Relaxed surfaces of Sm4Ti3O12 (R-3)

Miller indices refer to the conventional cell with roughly a = 5.5 Å, c = 25.5 Å. A slab's termination, or an adsorbate's site, needn't be the most stable one. Unless it was free, the lattice is the bulk crystal's, which may come from another functional.

A (0001) slab (24 O, 8 Sm and 6 Ti atoms), relaxed in r2SCAN:
38
Lattice="5.4843 0 0 -2.7421 4.7495 0 0 0 30.892" pbc="T T F"
O 2.24 0.001 8.01
O 4.363 1.939 8.01
O 1.623 2.809 8.01
Sm 0 0 8.114
Ti 0 3.166 8.77
Sm 2.742 1.583 9.808
O 0.43 1.543 10.099
O -1.621 3.605 10.099
O 1.19 4.35 10.099
Ti 0 0 11.25
O 1.575 0.424 12.274
O 4.329 1.152 12.274
O 2.322 3.173 12.274
Sm 0 3.166 12.413
Ti 2.742 1.583 13.527
O 1.099 2.013 14.329
O -1.548 2.791 14.329
O 0.449 4.694 14.329
Sm 0 0 14.678
Sm 0 3.166 16.215
O 1.548 0.375 16.564
O 4.385 1.153 16.564
O 2.293 3.221 16.564
Ti 2.742 1.583 17.365
Sm 0 0 18.479
O 1.155 2.014 18.618
O -1.575 2.742 18.618
O 0.42 4.742 18.618
Ti 0 3.166 19.642
O -0.43 1.623 20.794
O 1.552 3.565 20.794
O -1.121 4.311 20.794
Sm 2.742 1.583 21.084
Ti 0 0 22.122
Sm 0 3.166 22.778
O 3.861 0.357 22.882
O 1.121 1.227 22.882
O 3.244 3.165 22.882

A (01-12) slab (72 O, 24 Sm and 18 Ti atoms), relaxed in r2SCAN:
114
Lattice="5.4843 0 0 0 18.1125 0 0 0 28.8968" pbc="T T F"
O 0.585 1.56 7.692
O 3.633 17.415 7.698
Ti 5.334 18.073 7.998
O 4.543 5.836 8.337
O 4.349 14.721 8.311
O 1.18 16.904 8.42
O 2.053 7.934 8.484
Ti 2.869 15.679 8.55
Sm 5.438 3.53 8.795
Ti 2.888 6.384 8.785
O 3.359 11.92 8.921
Sm 5.39 12.719 8.883
O 3.36 2.917 9.057
O 1.618 14.361 9.118
O 1.598 5.178 9.247
Sm 2.602 0.846 9.498
Sm 2.769 9.84 9.643
O 4.911 0.208 9.763
O 4.925 9.129 9.893
Sm 0.177 6.956 10.246
O 3.229 16.076 10.276
Sm 0.085 15.975 10.351
O 0.997 2.277 10.543
O 1.03 11.32 10.452
O 3.314 6.678 10.574
Sm 2.707 13.18 10.897
O 5.008 13.635 10.934
Sm 2.739 4.032 11.018
O 5.03 4.533 11.043
Ti 5.42 10.117 11.449
O 1.599 17.856 11.393
Ti 5.406 1.095 11.53
O 3.724 1.892 11.512
O 1.628 8.754 11.461
O 3.793 11.053 11.463
O 1.269 15.27 12.166
Ti 2.754 16.531 12.231
O 4.392 17.541 12.195
O 1.152 6.276 12.314
Ti 2.77 7.432 12.329
O 4.187 8.64 12.396
Ti 5.458 4.713 12.822
Ti 0 13.734 12.846
O 1.613 12.78 12.914
O 3.944 15.076 12.867
O 1.579 3.729 13.028
O 4.01 6.093 13.09
O 0.433 1.241 13.33
O 0.48 10.256 13.342
Sm 2.718 1.538 13.538
Sm 2.736 10.64 13.465
O 4.241 3.52 13.681
O 4.313 12.566 13.683
O 2.325 17.004 13.977
O 2.284 7.767 14.198
Sm 5.456 7.997 14.202
Sm 0.001 17.053 14.153
Sm 2.741 5.134 14.744
Sm 2.771 14.19 14.695
O 0.458 14.42 14.699
O 0.417 5.183 14.92
O 3.986 0.555 15.216
O 3.914 9.621 15.214
Sm 0.024 2.536 15.359
Sm 0.006 11.547 15.431
O 2.309 2.833 15.567
O 2.262 11.931 15.555
O 4.217 16.094 15.807
O 1.163 0.345 15.868
O 4.282 7.111 16.03
O 1.13 9.407 15.983
Ti 2.742 8.453 16.051
Ti 2.768 17.474 16.075
O 4.039 13.547 16.5
Ti 5.457 14.755 16.568
O 1.591 15.911 16.582
O 3.835 4.646 16.702
Ti 5.472 5.656 16.665
O 1.473 6.917 16.731
O 4.502 2.183 17.385
Ti 2.821 2.979 17.367
O 4.434 11.134 17.434
Ti 2.806 12.07 17.448
O 1.114 13.433 17.436
O 1.143 4.331 17.504
Sm 0.003 0.043 17.879
O 3.197 17.654 17.853
O 3.218 8.552 17.963
Sm 0.035 9.007 18
O 4.912 15.509 18.323
O 1.745 1.797 18.354
O 1.712 10.867 18.445
Sm 2.657 6.212 18.546
O 4.997 6.111 18.621
Sm 2.565 15.231 18.651
O 3.302 13.058 19.004
O 3.315 3.866 19.134
Sm 5.457 12.347 19.254
Sm 0.14 3.228 19.399
O 1.144 17.009 19.65
O 4.866 1.158 19.84
O 1.124 7.826 19.779
Sm 2.837 9.468 20.014
O 4.867 10.267 19.976
Sm 2.789 0.545 20.102
Ti 5.338 15.803 20.112
Ti 5.357 6.508 20.347
O 0.69 14.253 20.413
O 1.562 5.283 20.477
O 3.877 7.466 20.586
O 3.684 16.351 20.56
Ti 2.893 4.114 20.899
O 2.157 2.515 21.204
O 4.593 4.772 21.199

A (10-17) slab (48 O, 16 Sm and 12 Ti atoms), relaxed in r2SCAN with the first 30 atoms held:
76
Lattice="5.4843 0 0 -2.7421 13.9573 0 0 0 26.8243" pbc="T T F"
O 2.292 13.529 11.53
O 0.41 3.384 11.839
Sm 0 13.362 11.839
Ti 0 1.358 11.893
Sm 2.742 3.297 11.964
Ti 0 5.288 11.968
Sm 2.742 7.278 11.973
Ti 0 9.217 12.044
O -0.41 7.191 12.098
Sm 2.742 11.17 12.098
O 0.45 11.003 12.407
O 1.644 1.214 12.787
O 3.902 4.996 13.073
O 4.29 1.833 13.261
O 1.57 8.786 13.32
O 1.172 5.56 13.505
O -1.548 12.513 13.563
O -1.16 9.35 13.751
O 1.098 13.132 14.037
O 2.292 3.343 14.417
Sm 0 3.176 14.727
O 3.152 7.155 14.726
Ti 2.742 5.129 14.78
Sm 0 7.069 14.851
Ti 2.742 9.059 14.856
Sm 0 11.049 14.861
Ti 2.742 12.988 14.932
Sm 2.742 0.984 14.985
O 2.332 10.962 14.985
O 0.45 0.817 15.295
O 4.014 4.974 7.806
O -1.706 11.79 7.933
O 4.418 1.736 8.176
O 1.114 5.612 8.225
O -0.301 9.649 8.659
Ti 2.792 5.394 8.946
Sm 0.019 3.631 9.014
Sm 2.873 9.63 9.033
Ti -0.225 11.537 8.994
O 0.261 13.568 8.989
Sm 2.664 13.422 9.116
Ti 2.931 1.552 9.169
O 2.352 3.406 9.322
O 3.188 7.322 9.261
Sm 0.009 7.203 9.385
O 1.614 11.409 9.729
O 1.06 1.246 10.086
O 4.334 5.114 10.414
O -1.236 11.936 10.471
O 1.212 8.722 10.717
O 3.805 1.68 10.753
O 1.513 5.69 10.846
O -1.668 9.344 11.148
O 4.41 5.002 15.677
O 1.229 8.656 15.978
O 1.53 5.624 16.108
O -1.063 12.666 16.071
O 3.978 2.41 16.353
O -1.592 9.232 16.411
O 1.682 13.1 16.738
O 1.129 2.937 17.096
Sm 2.733 7.143 17.439
O 0.39 10.94 17.502
O -0.446 7.024 17.563
Sm 0.078 0.924 17.708
Ti -0.189 12.794 17.655
O 2.481 0.778 17.836
Ti 2.967 2.81 17.831
Sm -0.13 4.717 17.791
Sm 2.723 10.715 17.81
Ti -0.05 8.952 17.878
O 3.044 4.697 18.165
O 1.628 8.734 18.599
O -1.676 12.61 18.648
O 4.449 2.556 18.891
O -1.272 9.373 19.018

A (11-23) slab (48 O, 16 Sm and 12 Ti atoms), relaxed in r2SCAN with the first 34 atoms held:
76
Lattice="9.0563 0 0 1.6606 9.3528 0 0 0 27.4831" pbc="T T F"
O 6.877 4.043 11.646
O 6.167 0.066 11.657
Ti 3 2.683 11.721
O 9.64 7.5 11.834
O 8.644 2.061 11.925
Sm 5.159 8.732 12.066
Ti 5.735 5.413 12.437
O 7.125 6.782 12.371
O 4.345 4.045 12.503
Sm 6.311 2.095 12.808
O 2.826 8.766 12.949
O 1.83 3.327 13.04
O 3.643 1.408 13.217
O 4.594 6.784 13.228
Ti 8.47 8.144 13.153
Sm 8.99 4.836 13.505
O 2.103 6.002 13.657
O 7.707 0.296 13.827
Sm 0.82 1.462 13.978
O 6.167 4.89 14.266
Ti 3 7.507 14.33
O 6.877 8.867 14.255
O 7.98 2.971 14.443
O 8.644 6.885 14.535
Sm 3.498 4.203 14.675
Ti 4.074 0.885 15.046
O 5.464 2.253 14.98
O 4.345 8.869 15.112
Sm 6.311 6.919 15.417
O 1.165 4.237 15.558
O 1.83 8.151 15.649
O 2.933 2.255 15.837
Ti 6.81 3.615 15.762
O 3.643 6.232 15.826
O 4.076 8.906 8.029
O 4.772 5.958 8.18
Sm 2.489 1.633 8.648
O 4.702 1.717 8.794
Ti 4.58 7.508 9.037
O 7.635 4.636 9.212
Sm 5.446 4.075 9.349
O 8.86 8.716 9.268
O 0.393 2.186 9.374
Ti 5.896 0.536 9.734
O 6.149 8.3 9.887
O 6.822 2.071 10.094
O 3.102 3.691 10.215
Sm 8.004 6.67 10.256
O 3.182 7.737 10.331
Ti 8.461 3.345 10.381
Sm 8.961 0.095 10.775
O 5.064 5.891 10.76
O 2.472 1.112 10.877
O 9.481 4.848 11.127
Sm 2.612 5.851 11.421
Sm 7.198 0.447 16.062
O 0.329 1.45 16.356
O 7.338 5.186 16.606
O 4.746 0.407 16.723
Sm 9.905 6.203 16.708
Ti 1.349 2.953 17.102
O 8.288 7.913 17.152
Sm 3.466 8.981 17.227
O 6.708 2.607 17.268
O 2.988 4.227 17.389
O 5.322 7.351 17.596
Ti 3.914 5.762 17.749
Sm 4.364 2.223 18.134
O 9.417 4.113 18.109
O 2.61 6.935 18.215
O 2.174 1.662 18.271
Ti 6.89 8.142 18.446
O 5.107 4.581 18.689
Sm 7.321 4.665 18.836
O 5.037 0.34 19.303
O 7.395 6.745 19.455
